Relaxed structures from a DFT study of the ligand transfer F* + SiCl4 → Cl* + SiFCl3, which hands Cl to a top Sn atom (originally bonded to 6 F) on SnF4(001)

They can include metastable forms and reference structures, such as a clean host or a free molecule. Learned potentials proposed many of the starting structures, and made any amorphous part.

A slab (Cl4F120SiSn30), relaxed in r2SCAN+rVV10 with the first 40 atoms held:
155
Lattice="12.8433 0 0 0.0001 12.8432 0 0 0 30" pbc="T T F"
F 6.421 -0.001 6
F 2.568 1.284 6
F 11.558 2.568 6
F 7.705 3.852 6
F 3.853 5.136 6
F 0 6.421 6
F 8.99 7.705 6
F 5.137 8.99 6
F 1.284 10.274 6
F 10.274 11.558 6
Sn 6.421 -0.001 7.871
F 4.495 0.642 7.851
F 10.916 0.641 7.852
Sn 2.568 1.284 7.872
F 0.641 1.926 7.852
F 7.064 1.926 7.851
Sn 11.558 2.568 7.872
F 3.21 3.21 7.852
F 9.632 3.211 7.852
Sn 7.705 3.852 7.872
F 5.779 4.495 7.852
F 12.201 4.494 7.852
Sn 3.852 5.137 7.872
F 1.926 5.779 7.852
F 8.348 5.779 7.852
Sn -0.001 6.421 7.871
F 4.495 7.063 7.851
F 10.916 7.063 7.852
Sn 8.99 7.705 7.872
F 0.642 8.347 7.852
F 7.063 8.348 7.852
Sn 5.137 8.989 7.872
F 3.21 9.632 7.852
F 9.633 9.632 7.852
Sn 1.284 10.274 7.872
F 5.779 10.916 7.852
F 12.201 10.916 7.852
Sn 10.274 11.558 7.872
F 1.927 12.2 7.852
F 8.348 12.2 7.852
F 0.002 0.004 9.81
F 2.567 1.284 9.761
F 8.988 1.279 9.81
F 5.137 2.569 9.825
F 11.559 2.568 9.762
F 1.284 3.849 9.812
F 7.705 3.851 9.761
F 3.851 5.137 9.761
F 10.275 5.14 9.814
F 0.001 6.42 9.761
F 6.419 6.418 9.818
F 2.571 7.707 9.818
F 8.988 7.706 9.761
F 5.138 8.99 9.761
F 11.558 8.986 9.814
F 1.284 10.274 9.761
F 7.707 10.277 9.811
F 3.853 11.556 9.824
F 10.274 11.558 9.762
F 6.423 12.842 9.761
F 4.495 0.641 11.703
F 10.916 0.641 11.699
Sn 8.99 1.285 11.7
F 0.65 1.923 11.716
F 7.062 1.923 11.709
Sn 5.137 2.567 11.716
F 3.21 3.208 11.711
F 9.622 3.214 11.694
Sn 1.285 3.853 11.701
F 5.78 4.494 11.712
F 12.202 4.497 11.701
Sn 10.274 5.137 11.704
F 1.93 5.779 11.703
F 8.347 5.777 11.706
Sn 6.421 6.42 11.708
F 4.495 7.063 11.711
F 10.917 7.063 11.706
Sn 2.569 7.706 11.708
F 0.643 8.348 11.706
F 7.06 8.347 11.703
Sn 11.559 8.989 11.704
F 3.209 9.632 11.711
F 9.632 9.629 11.702
Sn 7.705 10.272 11.701
F 5.78 10.918 11.71
F 12.212 10.912 11.694
Sn 3.853 11.559 11.715
F 1.927 12.202 11.709
F 8.34 12.202 11.717
Sn 0 12.841 11.7
F 8.985 1.288 13.589
F 5.141 2.575 13.606
F 11.52 2.586 13.616
F 1.289 3.858 13.591
F 10.271 5.138 13.594
F 0.006 6.424 13.648
F 6.423 6.422 13.598
F 2.567 7.704 13.598
F 8.987 7.701 13.646
F 11.563 8.987 13.594
F 7.702 10.268 13.59
F 3.849 11.55 13.605
F 10.317 11.538 13.617
F 0.005 12.837 13.589
F 6.347 0.025 13.669
F 2.642 1.259 13.671
F 7.705 3.848 13.665
F 3.857 5.131 13.662
F 5.134 8.994 13.662
F 1.281 10.276 13.668
F 0.636 1.931 15.427
F 8.353 12.195 15.425
F 10.917 0.64 15.525
Sn 11.562 2.565 15.506
F 12.193 4.496 15.546
Sn 0.001 6.419 15.538
Sn 8.992 7.706 15.535
F 9.642 9.629 15.545
Sn 10.271 11.56 15.507
Sn 2.563 1.285 15.558
F 7.049 1.929 15.583
F 3.228 3.203 15.579
F 9.633 3.202 15.578
Sn 7.709 3.851 15.554
F 5.783 4.497 15.583
Sn 3.855 5.135 15.551
F 1.926 5.771 15.566
F 8.349 5.779 15.565
F 4.496 7.062 15.564
F 10.917 7.062 15.556
F 0.641 8.346 15.57
F 7.066 8.354 15.562
Sn 5.137 8.99 15.551
F 3.208 9.625 15.583
Sn 1.283 10.274 15.557
F 5.762 10.923 15.578
F 12.201 10.922 15.587
F 1.942 12.195 15.58
Sn 6.427 12.84 15.557
F 4.496 0.642 15.707
F 2.321 1.362 17.413
F 11.613 2.54 17.377
F 7.717 3.862 17.426
F 3.85 5.143 17.423
F 12.839 6.412 17.409
F 8.997 7.714 17.407
F 5.144 8.976 17.423
F 1.283 10.266 17.429
F 10.213 11.586 17.378
F 6.664 12.756 17.412
Cl 3.951 11.853 18.642
Cl 5.009 2.219 18.677
Si 4.602 0.562 19.784
Cl 6.281 12.842 20.749
Cl 3.156 1.023 21.113

A slab (Cl4F120SiSn30), relaxed in r2SCAN+rVV10 with the first 40 atoms held:
155
Lattice="12.8433 0 0 0.0001 12.8432 0 0 0 30" pbc="T T F"
F 6.421 -0.001 6
F 2.568 1.284 6
F 11.558 2.568 6
F 7.705 3.852 6
F 3.853 5.136 6
F 0 6.421 6
F 8.99 7.705 6
F 5.137 8.99 6
F 1.284 10.274 6
F 10.274 11.558 6
Sn 6.421 -0.001 7.871
F 4.495 0.642 7.851
F 10.916 0.641 7.852
Sn 2.568 1.284 7.872
F 0.641 1.926 7.852
F 7.064 1.926 7.851
Sn 11.558 2.568 7.872
F 3.21 3.21 7.852
F 9.632 3.211 7.852
Sn 7.705 3.852 7.872
F 5.779 4.495 7.852
F 12.201 4.494 7.852
Sn 3.852 5.137 7.872
F 1.926 5.779 7.852
F 8.348 5.779 7.852
Sn -0.001 6.421 7.871
F 4.495 7.063 7.851
F 10.916 7.063 7.852
Sn 8.99 7.705 7.872
F 0.642 8.347 7.852
F 7.063 8.348 7.852
Sn 5.137 8.989 7.872
F 3.21 9.632 7.852
F 9.633 9.632 7.852
Sn 1.284 10.274 7.872
F 5.779 10.916 7.852
F 12.201 10.916 7.852
Sn 10.274 11.558 7.872
F 1.927 12.2 7.852
F 8.348 12.2 7.852
F 6.422 0 9.761
F 2.567 1.284 9.761
F 8.989 1.283 9.814
F 5.138 2.567 9.816
F 11.559 2.567 9.761
F 1.283 3.853 9.814
F 7.705 3.851 9.761
F 3.852 5.137 9.761
F 10.275 5.136 9.814
F 0 6.422 9.761
F 6.419 6.421 9.809
F 2.569 7.705 9.812
F 8.989 7.706 9.761
F 5.137 8.989 9.761
F 11.558 8.991 9.814
F 1.283 10.273 9.761
F 7.707 10.275 9.815
F 3.851 11.559 9.827
F 10.274 11.559 9.762
F 0 12.842 9.818
Sn 0 -0.001 11.708
F 4.494 0.641 11.709
F 10.917 0.642 11.704
Sn 8.99 1.284 11.703
F 0.645 1.924 11.708
F 7.061 1.92 11.711
Sn 5.136 2.567 11.706
F 3.207 3.202 11.703
F 9.631 3.21 11.701
Sn 1.284 3.852 11.703
F 5.779 4.494 11.702
F 12.2 4.492 11.703
Sn 10.274 5.137 11.704
F 1.924 5.78 11.703
F 8.348 5.781 11.698
Sn 6.421 6.421 11.699
F 4.497 7.068 11.707
F 10.917 7.063 11.701
Sn 2.568 7.706 11.702
F 7.061 8.348 11.704
F 0.642 8.351 11.706
Sn 11.558 8.99 11.704
F 3.207 9.633 11.706
F 9.632 9.632 11.706
Sn 7.705 10.274 11.705
F 5.78 10.919 11.703
F 12.207 10.914 11.708
Sn 3.853 11.558 11.718
F 1.927 12.202 11.711
F 8.342 12.202 11.709
F 0.002 0.002 13.598
F 8.987 1.283 13.593
F 5.134 2.566 13.595
F 11.552 2.57 13.645
F 1.284 3.847 13.593
F 7.713 3.868 13.636
F 3.845 5.12 13.627
F 10.274 5.137 13.594
F 6.421 6.427 13.588
F 12.833 6.413 13.644
F 2.567 7.708 13.591
F 9 7.697 13.643
F 5.13 9.037 13.648
F 11.562 8.988 13.594
F 7.705 10.272 13.595
F 3.851 11.557 13.609
F 10.28 11.559 13.637
F 2.585 1.259 13.671
F 1.305 10.29 13.67
F 6.383 12.815 13.672
F 0.638 1.922 15.541
F 7.056 1.933 15.511
Sn 11.556 2.567 15.535
Sn 7.704 3.853 15.526
F 5.78 4.503 15.542
Sn 3.852 5.138 15.517
F 1.923 5.769 15.542
Sn -0.001 6.419 15.534
F 4.485 7.064 15.49
Sn 8.989 7.706 15.533
F 0.645 8.341 15.533
F 7.066 8.357 15.528
Sn 5.136 8.988 15.536
F 9.642 9.628 15.546
F 12.201 10.927 15.547
Sn 10.273 11.557 15.528
F 8.347 12.187 15.528
Sn 6.424 0.001 15.561
F 4.493 0.633 15.629
F 10.908 0.643 15.556
Sn 2.567 1.285 15.559
F 3.22 3.209 15.555
F 9.631 3.212 15.558
F 12.198 4.494 15.562
F 8.346 5.781 15.565
F 10.915 7.059 15.57
F 3.212 9.637 15.603
Sn 1.281 10.271 15.559
F 5.784 10.913 15.648
F 1.93 12.198 15.621
F 6.536 0.082 17.426
F 2.525 1.344 17.43
F 11.563 2.563 17.406
F 7.693 3.838 17.398
F 3.858 5.164 17.389
F 0.017 6.427 17.406
F 8.972 7.724 17.405
F 5.15 8.853 17.403
F 1.208 10.224 17.428
F 10.259 11.553 17.4
Cl 3.873 11.603 18.619
Cl 6.815 10.415 19.612
Si 4.86 10.604 20.09
Cl 4.012 8.791 20.355
Cl 4.696 11.68 21.792
